Relaxed structures from a DFT study of interstitial Ni at the Si core of the basal 30° Shockley partial in SiC (P63mc)

They can include metastable forms and reference structures, such as a clean host or a free molecule. Learned potentials proposed many of the starting structures, and made any amorphous part.

The defect in the dipole's cell (C448NiSi448), relaxed in r2SCAN:
897
Lattice="19.1785 -20.1684 -0.681 18.2296 20.1684 0.7312 0 0 12.3107" pbc="T T T"
C 20.694 -0.315 0.022
Si 11.867 0.265 0.048
Si 17.142 0.311 0.036
Si 20.81 -2.204 0.142
C 15.392 -0.33 0.091
C 17.275 -17.957 0.187
Si 20.837 -17.333 0.193
C 20.889 -15.442 0.247
C 20.894 -5.358 0.248
Si 19.102 -4.731 0.233
C 19.046 -2.837 0.164
C 24.414 -2.826 0.199
Si 15.489 -2.219 0.196
Si 26.194 -2.175 0.231
C 15.556 -15.434 0.279
Si 19.115 -14.809 0.256
C 19.142 -12.914 0.288
C 24.502 -12.928 0.314
Si 15.587 -12.287 0.32
Si 20.926 -12.291 0.29
C 15.593 -10.403 0.323
C 20.932 -10.399 0.303
Si 17.37 -9.772 0.301
Si 22.714 -9.765 0.325
C 17.362 -7.88 0.286
C 22.705 -7.864 0.321
Si 15.582 -7.261 0.299
Si 20.917 -7.247 0.287
C 15.561 -5.375 0.273
Si 13.781 -4.755 0.312
Si 24.464 -4.712 0.287
C 13.74 -2.863 0.277
Si 10.249 -2.318 0.338
C 13.808 -12.902 0.358
C 10.257 -10.387 0.424
C 26.288 -10.405 0.386
Si 12.037 -9.772 0.373
C 12.033 -7.891 0.355
Si 10.253 -7.284 0.416
Si 26.284 -7.216 0.397
C 10.249 -5.412 0.421
C 26.278 -5.306 0.367
Si 28.071 -9.771 0.453
C 28.066 -7.859 0.48
Si 8.479 -4.784 0.495
Si 29.896 -4.706 0.548
C 8.486 -2.906 0.535
C 31.674 -5.354 0.598
C 29.943 -2.812 0.61
Si 4.998 -2.221 0.65
Si 8.667 0.248 0.592
C 3.22 -2.845 0.665
Si 31.756 -2.194 0.691
C 5.074 -0.328 0.748
C 31.89 -0.3 0.836
Si 3.327 0.312 0.776
Si 35.426 0.32 0.834
Si 30.15 0.337 0.905
C 3.427 2.202 0.872
Si 7.051 2.787 0.938
C 8.847 2.114 0.99
C 30.21 2.238 1.013
Si 33.746 2.845 0.955
C 7.09 4.684 0.996
Si 5.304 5.337 0.964
Si 7.112 7.859 1.042
Si 28.488 2.959 1.123
Si 10.698 5.296 1.123
Si 32.022 5.376 1.061
C 10.69 7.211 1.125
C 28.491 4.821 1.15
Si 26.713 5.424 1.24
C 26.71 7.301 1.23
Si 12.472 7.852 1.207
Si 28.489 7.91 1.168
C 12.465 9.752 1.217
Si 24.926 10.401 1.227
C 24.928 12.282 1.222
Si 12.473 12.92 1.25
C 24.989 2.243 1.329
C 12.497 4.683 1.26
C 23.18 4.752 1.324
Si 16.075 5.349 1.33
Si 21.401 5.373 1.345
C 16.052 7.245 1.285
C 21.383 7.265 1.311
Si 17.827 7.876 1.306
Si 23.152 7.899 1.285
C 17.818 9.765 1.293
C 23.149 9.778 1.266
Si 14.249 10.388 1.263
Si 19.596 10.399 1.293
C 14.254 12.289 1.283
C 19.603 12.293 1.3
Si 17.827 12.915 1.309
Si 23.158 12.91 1.269
C 17.853 14.804 1.339
C 23.174 14.792 1.3
Si 16.082 15.437 1.339
Si 21.41 15.431 1.337
C 14.339 2.189 1.425
C 19.7 2.215 1.435
Si 12.523 2.786 1.356
Si 17.914 2.837 1.432
Si 23.215 2.862 1.379
C 17.863 4.726 1.362
C 16.134 17.333 1.399
Si 17.924 17.963 1.416
C 23.325 -0.304 1.548
Si 19.798 0.319 1.545
Si 25.058 0.334 1.481
C 18.006 19.858 1.493
C 18.053 -0.323 1.582
Si 14.45 0.298 1.604
C 19.935 -17.96 1.717
Si 18.172 -17.329 1.734
C 16.39 -2.847 1.735
C 21.721 -2.828 1.704
Si 18.146 -2.212 1.691
Si 23.492 -2.191 1.701
C 12.661 -0.352 1.696
C 18.218 -15.439 1.789
Si 16.45 -14.804 1.817
Si 21.794 -14.816 1.795
C 16.473 -12.912 1.85
C 21.819 -12.917 1.827
Si 18.253 -12.29 1.832
C 18.26 -10.402 1.839
Si 20.039 -9.769 1.839
C 14.694 -7.88 1.847
C 20.03 -7.874 1.828
Si 18.247 -7.254 1.818
C 18.223 -5.366 1.784
C 23.577 -5.343 1.829
Si 16.44 -4.74 1.795
Si 21.778 -4.723 1.782
C 27.205 -2.736 1.836
Si 12.827 -2.234 1.809
Si 12.926 -12.274 1.907
Si 23.607 -12.295 1.851
C 12.928 -10.396 1.903
C 23.609 -10.398 1.871
Si 14.703 -9.771 1.865
Si 25.393 -9.763 1.916
C 25.387 -7.852 1.925
Si 12.913 -7.265 1.882
Si 23.595 -7.236 1.867
C 12.894 -5.379 1.867
Si 11.113 -4.757 1.944
Si 27.19 -4.664 1.915
Si 9.364 -9.771 1.972
C 9.361 -7.896 1.96
Si 7.589 -7.275 2.021
Si 28.965 -7.229 2.037
C 7.597 -5.399 2.045
C 11.066 -2.832 1.951
C 28.975 -5.325 2.055
Si 5.838 -4.749 2.105
Si 7.665 -2.259 2.117
Si 29.052 -2.166 2.146
Si 32.583 -4.725 2.16
C 5.876 -2.856 2.163
C 32.636 -2.828 2.227
Si 2.349 -2.209 2.215
C 7.827 -0.367 2.196
Si 34.435 -2.202 2.265
C 2.422 -0.314 2.292
Si 0.671 0.318 2.313
Si 6.026 0.287 2.277
Si 27.63 0.542 2.344
C 29.274 -0.297 2.446
C 34.528 -0.307 2.362
Si 32.771 0.328 2.396
C 6.126 2.174 2.445
Si 4.345 2.819 2.429
C 32.852 2.219 2.487
C 4.395 4.712 2.487
Si 9.78 2.727 2.621
Si 31.099 2.861 2.553
C 9.791 4.645 2.627
C 31.129 4.751 2.604
Si 8.001 5.309 2.56
C 8.008 7.221 2.586
C 27.621 2.364 2.684
Si 29.373 5.417 2.681
C 29.378 7.296 2.696
Si 9.792 7.848 2.654
C 9.787 9.753 2.682
Si 11.569 10.39 2.747
Si 25.853 2.915 2.826
C 25.828 4.79 2.796
Si 13.394 5.329 2.801
Si 24.054 5.397 2.845
C 13.375 7.23 2.762
C 24.043 7.282 2.82
Si 15.153 7.865 2.812
Si 20.493 7.885 2.847
Si 25.818 7.905 2.775
C 15.144 9.758 2.808
C 20.485 9.771 2.83
C 25.815 9.779 2.757
Si 16.925 10.394 2.83
Si 22.261 10.403 2.81
C 11.57 12.297 2.774
C 16.932 12.29 2.843
C 22.267 12.291 2.811
Si 15.153 12.914 2.831
Si 20.495 12.915 2.839
C 11.606 2.135 2.898
C 22.35 2.228 2.938
C 15.19 4.713 2.87
C 20.525 4.736 2.897
Si 18.743 5.361 2.893
C 18.72 7.255 2.852
C 15.179 14.806 2.862
C 20.517 14.801 2.87
Si 18.75 15.435 2.887
C 18.797 17.329 2.944
C 26.056 -0.25 3.022
C 17.034 2.205 2.98
Si 15.237 2.824 2.953
Si 20.572 2.847 2.959
C 15.4 -0.335 3.135
C 20.69 -0.313 3.104
Si 17.146 0.31 3.095
Si 22.435 0.332 3.062
C 19.045 -2.836 3.245
Si 20.809 -2.201 3.222
C 17.276 -17.957 3.263
Si 20.839 -17.333 3.269
C 20.89 -15.443 3.324
Si 19.116 -14.809 3.333
C 15.562 -5.376 3.348
C 20.893 -5.356 3.328
Si 19.102 -4.73 3.312
C 13.741 -2.867 3.334
C 24.445 -2.791 3.272
Si 15.489 -2.223 3.261
Si 26.235 -2.123 3.298
Si 11.791 0.255 3.297
C 15.558 -15.433 3.354
C 13.809 -12.901 3.434
C 19.142 -12.914 3.366
C 24.5 -12.925 3.392
Si 15.588 -12.287 3.396
Si 20.926 -12.291 3.368
C 15.594 -10.403 3.397
C 20.932 -10.4 3.381
Si 12.037 -9.772 3.448
Si 17.37 -9.772 3.378
Si 22.713 -9.766 3.404
C 12.033 -7.891 3.432
C 17.362 -7.879 3.362
C 22.704 -7.866 3.401
Si 15.583 -7.261 3.376
Si 20.917 -7.247 3.366
C 26.281 -5.305 3.444
Si 13.782 -4.757 3.385
Si 24.477 -4.694 3.363
C 10.257 -10.386 3.501
C 26.288 -10.405 3.465
Si 28.071 -9.771 3.531
Si 10.253 -7.285 3.484
Si 26.284 -7.215 3.474
C 10.247 -5.415 3.491
C 28.066 -7.859 3.557
Si 8.476 -4.79 3.584
Si 29.894 -4.704 3.628
C 8.474 -2.917 3.646
Si 10.228 -2.316 3.598
C 31.673 -5.353 3.676
C 3.221 -2.844 3.737
C 29.938 -2.808 3.694
Si 5 -2.221 3.719
Si 31.752 -2.189 3.772
C 5.084 -0.327 3.792
Si 3.33 0.312 3.833
Si 8.593 0.262 3.842
C 31.867 -0.295 3.925
Si 35.43 0.321 3.911
C 3.43 2.201 3.947
Si 30.109 0.35 3.99
Si 7.036 2.802 4.023
Si 33.748 2.847 4.028
Si 5.3 5.342 4.042
C 8.812 2.138 4.086
C 30.212 2.24 4.093
C 7.082 4.695 4.076
Si 32.024 5.377 4.135
Si 7.111 7.859 4.119
C 10.217 -0.507 4.161
Si 28.481 2.927 4.203
C 28.49 4.804 4.231
Si 10.699 5.296 4.198
C 10.69 7.211 4.202
Si 28.489 7.91 4.242
C 12.502 4.688 4.332
Si 26.715 5.416 4.314
C 26.711 7.296 4.307
Si 12.473 7.851 4.285
C 12.465 9.752 4.295
C 23.149 9.777 4.343
Si 14.248 10.389 4.341
Si 24.926 10.402 4.303
C 24.929 12.283 4.298
Si 12.472 12.921 4.327
Si 23.158 12.91 4.345
C 24.996 2.261 4.392
Si 12.536 2.796 4.428
C 17.862 4.725 4.439
C 23.181 4.754 4.401
Si 16.074 5.348 4.408
Si 21.403 5.373 4.422
C 16.051 7.245 4.363
C 21.384 7.265 4.388
Si 17.827 7.876 4.384
Si 23.154 7.897 4.361
C 17.817 9.765 4.371
Si 19.596 10.399 4.371
C 14.253 12.289 4.36
C 19.603 12.292 4.378
Si 17.828 12.914 4.386
C 17.854 14.804 4.417
C 23.174 14.793 4.373
Si 16.082 15.437 4.416
Si 21.41 15.432 4.412
Si 25.109 0.369 4.517
C 14.355 2.191 4.498
C 19.699 2.215 4.513
Si 17.912 2.835 4.51
Si 23.222 2.866 4.451
C 16.136 17.332 4.476
Si 17.925 17.963 4.494
C 23.359 -0.29 4.601
Si 19.792 0.319 4.624
C 18.009 19.858 4.572
C 18.037 -0.321 4.662
Si 14.534 0.297 4.666
C 19.937 -17.961 4.795
Si 18.172 -17.33 4.812
C 16.38 -2.843 4.814
C 21.731 -2.821 4.778
Si 18.14 -2.21 4.77
Si 23.504 -2.176 4.772
C 12.846 -0.367 4.753
C 18.218 -15.44 4.867
Si 16.449 -14.805 4.895
Si 21.79 -14.812 4.874
C 16.472 -12.911 4.928
C 21.818 -12.915 4.905
Si 18.253 -12.29 4.909
Si 23.606 -12.295 4.93
C 18.26 -10.402 4.917
C 23.61 -10.398 4.949
Si 14.709 -9.775 4.942
Si 20.038 -9.769 4.917
C 14.706 -7.892 4.924
C 20.028 -7.873 4.906
Si 18.245 -7.253 4.896
Si 23.597 -7.232 4.942
C 12.927 -5.418 4.945
C 18.22 -5.365 4.862
C 23.581 -5.336 4.901
Si 16.435 -4.738 4.873
Si 21.782 -4.718 4.858
C 27.198 -2.733 4.911
Si 12.872 -2.261 4.883
Si 12.928 -12.27 4.983
C 12.93 -10.393 4.98
Si 9.366 -9.768 5.049
Si 25.394 -9.762 4.994
C 9.365 -7.888 5.038
C 25.387 -7.85 5.003
Si 12.93 -7.285 4.96
Si 11.153 -4.837 5.018
Si 27.188 -4.66 4.99
C 11.166 -3.008 5.021
Si 7.588 -7.276 5.1
Si 28.965 -7.228 5.114
C 7.59 -5.404 5.125
C 28.973 -5.325 5.132
Si 5.828 -4.755 5.183
Si 32.584 -4.726 5.237
C 5.843 -2.869 5.243
Si 7.602 -2.251 5.199
Si 29.027 -2.153 5.221
C 32.641 -2.83 5.301
Si 2.356 -2.209 5.293
Si 34.438 -2.202 5.34
C 7.614 -0.358 5.296
C 2.441 -0.314 5.369
C 34.537 -0.307 5.434
Si 0.678 0.317 5.391
Si 5.929 0.303 5.368
C 29.174 -0.267 5.499
Si 32.787 0.33 5.46
C 6.102 2.188 5.525
Si 4.334 2.831 5.509
C 32.86 2.221 5.56
Si 31.11 2.866 5.62
C 4.389 4.72 5.565
Si 8.003 5.31 5.637
C 27.598 2.371 5.748
Si 9.799 2.74 5.688
C 9.796 4.652 5.703
C 31.133 4.756 5.677
Si 29.38 5.432 5.743
C 8.008 7.221 5.664
Si 9.793 7.848 5.732
C 13.373 7.228 5.841
C 29.382 7.306 5.767
C 9.787 9.753 5.759
C 25.816 9.782 5.833
Si 11.569 10.391 5.825
C 10.243 -0.515 5.9
Si 25.842 2.93 5.893
C 25.825 4.8 5.875
Si 13.392 5.325 5.882
Si 24.052 5.401 5.923
C 18.721 7.255 5.929
C 24.043 7.286 5.899
Si 15.153 7.865 5.89
Si 20.493 7.885 5.924
Si 25.818 7.908 5.851
C 15.143 9.758 5.886
C 20.486 9.771 5.908
Si 16.925 10.393 5.907
Si 22.262 10.404 5.886
C 11.569 12.298 5.851
C 16.932 12.29 5.92
C 22.268 12.293 5.888
Si 15.153 12.914 5.909
Si 20.496 12.916 5.916
C 15.18 14.805 5.94
C 20.518 14.803 5.947
C 11.637 2.154 5.958
C 22.356 2.23 6.012
Si 15.233 2.823 6.034
Si 20.575 2.847 6.034
C 15.188 4.712 5.95
C 20.527 4.736 5.973
Si 18.744 5.361 5.969
Si 18.751 15.436 5.965
C 18.8 17.331 6.023
C 25.948 -0.281 6.065
Si 22.456 0.335 6.126
Si 27.598 0.551 6.101
C 17.032 2.206 6.061
C 15.392 -0.33 6.246
C 20.705 -0.311 6.175
Si 11.867 0.265 6.204
Si 17.141 0.311 6.192
C 17.275 -17.957 6.341
Si 20.837 -17.333 6.348
C 19.05 -2.834 6.319
Si 20.816 -2.2 6.296
C 15.556 -15.434 6.433
C 20.888 -15.442 6.402
Si 19.115 -14.809 6.411
C 19.142 -12.914 6.443
Si 20.926 -12.29 6.446
C 17.361 -7.879 6.441
Si 20.918 -7.245 6.443
C 15.561 -5.375 6.429
C 20.895 -5.354 6.403
Si 19.104 -4.729 6.388
Si 24.473 -4.697 6.441
C 13.74 -2.862 6.433
C 24.432 -2.8 6.351
Si 15.489 -2.219 6.352
Si 26.21 -2.136 6.368
C 13.808 -12.901 6.512
C 24.502 -12.928 6.47
Si 15.587 -12.287 6.475
C 15.593 -10.403 6.478
C 20.932 -10.399 6.459
C 26.288 -10.405 6.542
Si 12.038 -9.771 6.528
Si 17.37 -9.772 6.457
Si 22.714 -9.764 6.481
C 12.033 -7.89 6.51
C 22.705 -7.862 6.477
Si 15.582 -7.26 6.454
C 26.28 -5.3 6.522
Si 13.781 -4.755 6.468
Si 10.249 -2.318 6.493
C 10.258 -10.386 6.578
Si 28.071 -9.769 6.608
C 28.066 -7.857 6.635
Si 10.253 -7.284 6.571
Si 26.284 -7.213 6.552
C 10.249 -5.412 6.577
Si 8.479 -4.784 6.651
Si 29.896 -4.703 6.7
C 8.486 -2.906 6.691
Si 8.667 0.248 6.748
C 31.674 -5.353 6.753
C 3.22 -2.845 6.821
C 29.945 -2.807 6.756
Si 4.998 -2.221 6.805
Si 31.759 -2.194 6.842
C 5.074 -0.327 6.904
Si 3.326 0.312 6.932
C 31.9 -0.299 6.978
Si 30.17 0.343 7.039
Si 35.425 0.32 6.989
C 3.427 2.202 7.028
C 8.847 2.114 7.145
Si 7.051 2.787 7.093
Si 33.746 2.845 7.107
Si 5.304 5.337 7.119
C 30.222 2.245 7.155
Si 28.508 2.991 7.245
C 7.09 4.684 7.152
Si 32.022 5.377 7.213
Si 7.112 7.859 7.197
C 28.501 4.845 7.292
Si 10.698 5.296 7.279
C 10.69 7.211 7.281
Si 28.49 7.911 7.319
C 12.497 4.683 7.416
Si 26.718 5.43 7.386
C 16.052 7.246 7.44
C 26.711 7.305 7.383
Si 12.472 7.852 7.363
Si 23.152 7.9 7.439
C 12.465 9.752 7.373
C 17.818 9.765 7.449
C 23.149 9.779 7.42
Si 14.249 10.389 7.418
Si 19.596 10.4 7.448
Si 24.926 10.401 7.381
C 14.254 12.289 7.438
C 24.928 12.282 7.377
Si 12.473 12.921 7.405
Si 23.158 12.91 7.424
C 24.993 2.258 7.464
Si 12.523 2.786 7.511
Si 23.217 2.867 7.53
C 17.863 4.726 7.516
C 23.18 4.755 7.48
Si 16.076 5.349 7.485
Si 21.401 5.374 7.5
C 21.383 7.266 7.466
Si 17.827 7.876 7.461
C 19.603 12.293 7.455
Si 17.827 12.915 7.464
C 17.853 14.804 7.494
C 23.174 14.792 7.456
Si 16.081 15.438 7.494
Si 21.41 15.431 7.492
Si 25.076 0.362 7.615
C 14.339 2.189 7.581
C 19.702 2.215 7.588
Si 17.914 2.837 7.586
C 16.134 17.333 7.554
Si 17.924 17.963 7.571
C 18.006 19.858 7.648
C 18.055 -0.322 7.735
C 23.345 -0.295 7.696
Si 19.802 0.32 7.697
Si 18.147 -2.211 7.846
Si 14.45 0.298 7.759
C 19.934 -17.96 7.873
Si 18.17 -17.329 7.89
C 18.217 -15.44 7.944
C 18.224 -5.365 7.938
Si 16.44 -4.739 7.95
Si 21.781 -4.719 7.936
C 16.391 -2.846 7.89
C 21.729 -2.822 7.858
Si 23.502 -2.181 7.856
C 12.661 -0.352 7.852
Si 16.448 -14.805 7.973
Si 21.793 -14.816 7.951
C 16.472 -12.912 8.005
C 21.819 -12.917 7.983
Si 18.253 -12.29 7.987
Si 23.607 -12.295 8.006
C 18.26 -10.402 7.994
C 23.61 -10.398 8.026
Si 14.704 -9.769 8.02
Si 20.039 -9.769 7.994
C 14.695 -7.879 8.002
C 20.029 -7.873 7.982
Si 12.913 -7.265 8.038
Si 18.247 -7.253 7.973
Si 23.597 -7.231 8.021
C 12.893 -5.378 8.023
C 23.581 -5.335 7.981
C 27.209 -2.717 7.988
Si 12.827 -2.234 7.964
Si 12.927 -12.27 8.062
C 12.929 -10.394 8.058
Si 9.365 -9.772 8.127
Si 25.394 -9.761 8.071
C 9.362 -7.896 8.116
C 25.387 -7.849 8.08
Si 11.113 -4.757 8.099
Si 27.191 -4.654 8.067
C 11.066 -2.832 8.107
Si 7.589 -7.275 8.176
Si 28.965 -7.225 8.192
C 7.597 -5.4 8.2
C 28.976 -5.319 8.209
Si 5.838 -4.749 8.26
Si 32.581 -4.723 8.316
C 5.876 -2.856 8.319
Si 7.665 -2.259 8.273
Si 29.063 -2.166 8.296
C 32.633 -2.825 8.383
Si 2.348 -2.209 8.37
Si 34.433 -2.201 8.421
C 7.827 -0.367 8.351
C 2.421 -0.314 8.448
Si 6.026 0.287 8.432
Si 27.716 0.537 8.425
C 34.526 -0.306 8.518
Si 0.669 0.318 8.47
C 29.327 -0.307 8.58
Si 32.768 0.329 8.553
C 6.126 2.174 8.6
C 32.854 2.22 8.641
Si 4.345 2.819 8.584
C 4.395 4.713 8.642
Si 31.104 2.863 8.703
Si 8.001 5.309 8.715
C 8.008 7.221 8.741
C 27.659 2.461 8.768
Si 9.78 2.727 8.776
C 9.791 4.645 8.782
C 31.128 4.754 8.758
Si 29.376 5.433 8.828
C 29.38 7.306 8.85
Si 9.793 7.849 8.809
C 9.787 9.754 8.837
Si 25.842 2.962 8.944
C 13.375 7.23 8.917
Si 25.817 7.908 8.93
C 25.815 9.781 8.912
Si 11.569 10.391 8.903
C 11.569 12.299 8.929
C 15.19 4.713 9.025
C 25.824 4.818 8.95
Si 13.394 5.329 8.957
Si 18.743 5.361 9.047
Si 24.046 5.408 9.002
C 18.719 7.255 9.007
C 24.04 7.29 8.976
Si 15.154 7.865 8.968
Si 20.491 7.886 9.002
C 15.144 9.758 8.963
C 20.485 9.772 8.985
Si 16.925 10.394 8.985
Si 22.261 10.404 8.964
C 16.932 12.291 8.998
C 22.267 12.292 8.966
Si 15.153 12.915 8.987
Si 20.495 12.915 8.994
C 15.178 14.807 9.018
C 20.517 14.802 9.025
Si 18.749 15.436 9.043
C 11.606 2.135 9.053
C 17.035 2.206 9.135
C 22.349 2.23 9.09
Si 15.237 2.824 9.108
Si 20.571 2.848 9.112
C 20.524 4.737 9.051
C 18.796 17.329 9.1
C 26.057 -0.234 9.176
Si 17.147 0.31 9.248
Si 22.437 0.334 9.211
C 15.401 -0.334 9.29
C 20.692 -0.313 9.255
C 17.274 -17.957 9.419
Si 20.838 -17.333 9.424
C 19.046 -2.835 9.399
C 24.449 -2.785 9.429
Si 15.49 -2.223 9.416
Si 20.81 -2.202 9.375
C 15.555 -15.434 9.511
C 20.889 -15.443 9.479
Si 19.115 -14.81 9.489
C 19.142 -12.914 9.521
C 24.5 -12.924 9.547
Si 20.926 -12.291 9.523
C 20.932 -10.4 9.536
Si 17.37 -9.772 9.534
C 17.362 -7.88 9.517
Si 15.583 -7.261 9.532
Si 20.917 -7.247 9.52
C 15.562 -5.376 9.503
C 20.893 -5.357 9.48
Si 13.782 -4.757 9.54
Si 19.102 -4.73 9.467
Si 24.479 -4.691 9.518
C 13.741 -2.867 9.489
Si 26.244 -2.114 9.463
Si 11.791 0.255 9.452
C 13.807 -12.902 9.591
Si 15.587 -12.287 9.552
C 15.593 -10.403 9.553
C 26.288 -10.405 9.619
Si 12.038 -9.772 9.604
Si 22.713 -9.766 9.558
C 12.033 -7.891 9.588
C 22.704 -7.866 9.553
Si 10.253 -7.285 9.64
Si 26.285 -7.213 9.628
C 10.247 -5.415 9.647
C 26.282 -5.301 9.597
C 10.257 -10.386 9.657
Si 28.071 -9.769 9.686
C 28.067 -7.857 9.712
Si 8.476 -4.79 9.74
C 31.673 -5.352 9.832
Si 29.894 -4.703 9.785
C 8.474 -2.917 9.802
Si 10.228 -2.316 9.754
C 3.221 -2.844 9.892
C 29.937 -2.807 9.852
Si 5 -2.221 9.874
Si 31.749 -2.186 9.93
C 5.083 -0.327 9.947
Si 3.33 0.312 9.988
Si 8.593 0.262 9.997
C 31.864 -0.291 10.085
Si 35.427 0.32 10.068
C 3.429 2.202 10.102
Si 30.098 0.353 10.158
C 8.812 2.138 10.242
Si 7.036 2.802 10.178
Si 33.744 2.846 10.187
C 7.082 4.695 10.231
Si 5.3 5.342 10.198
C 10.217 -0.507 10.316
Ni 26.953 1.354 10.265
C 30.226 2.246 10.251
Si 28.53 2.987 10.347
Si 32.021 5.376 10.293
Si 7.111 7.859 10.274
C 28.492 4.839 10.388
Si 10.699 5.296 10.353
C 10.69 7.211 10.357
Si 12.473 7.852 10.44
Si 28.489 7.911 10.401
C 12.502 4.688 10.487
Si 26.711 5.427 10.473
C 16.051 7.245 10.519
C 21.381 7.269 10.543
C 26.709 7.303 10.463
Si 17.826 7.876 10.539
Si 23.151 7.902 10.517
C 12.465 9.752 10.45
C 17.817 9.765 10.526
C 23.148 9.78 10.498
Si 14.248 10.389 10.496
Si 19.596 10.399 10.526
Si 24.926 10.402 10.459
C 14.253 12.29 10.516
C 19.603 12.292 10.533
C 24.929 12.284 10.454
Si 12.472 12.921 10.483
Si 17.827 12.915 10.542
Si 23.158 12.91 10.5
C 23.174 14.793 10.528
C 24.964 2.278 10.566
Si 12.536 2.796 10.583
Si 23.207 2.873 10.606
C 17.862 4.725 10.595
C 23.174 4.762 10.557
Si 16.074 5.348 10.563
Si 21.398 5.377 10.578
C 17.853 14.804 10.573
Si 16.082 15.437 10.572
Si 21.41 15.432 10.567
C 16.134 17.333 10.632
Si 17.924 17.963 10.649
Si 25.055 0.321 10.739
C 14.356 2.191 10.653
C 19.699 2.214 10.667
Si 17.912 2.835 10.665
C 18.006 19.858 10.728
C 18.037 -0.321 10.816
C 23.322 -0.31 10.763
Si 14.535 0.297 10.821
Si 19.791 0.318 10.777
C 21.723 -2.83 10.933
Si 18.14 -2.21 10.924
Si 23.494 -2.193 10.931
C 12.846 -0.367 10.908
C 19.936 -17.961 10.95
Si 18.171 -17.33 10.968
C 18.218 -15.44 11.022
Si 21.79 -14.812 11.029
C 18.22 -5.365 11.016
Si 16.435 -4.738 11.028
Si 21.779 -4.724 11.012
C 16.38 -2.843 10.969
Si 12.872 -2.261 11.038
Si 16.449 -14.805 11.051
C 16.472 -12.912 11.083
C 21.818 -12.915 11.061
Si 12.927 -12.27 11.141
Si 18.253 -12.29 11.065
Si 23.606 -12.295 11.085
C 12.93 -10.394 11.136
C 18.259 -10.402 11.072
C 23.61 -10.398 11.104
Si 14.708 -9.776 11.098
Si 20.038 -9.769 11.072
Si 25.394 -9.762 11.149
C 14.706 -7.893 11.08
C 20.029 -7.874 11.06
Si 12.93 -7.285 11.115
Si 18.245 -7.254 11.051
Si 23.596 -7.235 11.095
C 12.927 -5.418 11.1
C 23.579 -5.342 11.052
Si 27.188 -4.663 11.146
C 27.197 -2.736 11.075
Si 9.366 -9.768 11.206
C 9.365 -7.889 11.194
C 25.388 -7.85 11.156
Si 11.153 -4.837 11.173
C 11.166 -3.008 11.176
Si 7.588 -7.276 11.256
Si 28.965 -7.229 11.27
C 7.59 -5.404 11.28
C 28.973 -5.326 11.289
Si 5.828 -4.755 11.338
Si 32.583 -4.725 11.393
C 5.843 -2.869 11.398
Si 7.602 -2.251 11.354
Si 2.355 -2.209 11.448
Si 29.029 -2.157 11.388
C 32.638 -2.829 11.458
Si 34.435 -2.202 11.497
C 7.615 -0.358 11.451
C 2.44 -0.314 11.524
Si 0.678 0.317 11.546
Si 5.929 0.303 11.523
C 34.532 -0.307 11.593
Si 32.778 0.329 11.622
C 29.187 -0.282 11.686
C 6.102 2.188 11.68
C 32.857 2.22 11.723
Si 4.335 2.831 11.664
C 4.389 4.72 11.72
Si 9.799 2.74 11.843
Si 31.107 2.864 11.788
C 31.129 4.754 11.838
Si 8.003 5.31 11.792
C 8.008 7.221 11.819
C 27.585 2.396 11.928
C 9.797 4.652 11.859
Si 29.377 5.431 11.915
C 29.38 7.304 11.93
Si 9.793 7.848 11.887
C 9.787 9.753 11.914
C 25.817 4.813 12.034
Si 13.392 5.325 12.038
C 13.373 7.228 11.996
Si 15.153 7.865 12.046
Si 25.817 7.909 12.009
C 15.143 9.758 12.041
C 25.816 9.783 11.99
Si 11.569 10.391 11.98
Si 22.261 10.405 12.043
C 11.57 12.298 12.007
C 22.268 12.293 12.044
C 10.244 -0.515 12.056
C 11.637 2.154 12.113
Si 25.814 2.951 12.083
C 15.188 4.712 12.106
C 20.524 4.736 12.129
Si 18.743 5.361 12.126
Si 24.044 5.408 12.079
C 18.72 7.255 12.085
C 24.039 7.29 12.054
Si 20.492 7.886 12.081
C 20.485 9.772 12.064
Si 16.925 10.393 12.063
C 16.932 12.29 12.076
Si 15.153 12.914 12.064
Si 20.495 12.916 12.072
C 15.179 14.806 12.095
C 20.518 14.803 12.103
Si 18.75 15.436 12.12
C 17.032 2.206 12.217
C 22.35 2.228 12.17
Si 15.233 2.823 12.189
Si 20.571 2.847 12.191
C 18.799 17.331 12.178
C 25.899 -0.354 12.284
Si 22.438 0.332 12.29
Si 27.563 0.496 12.281
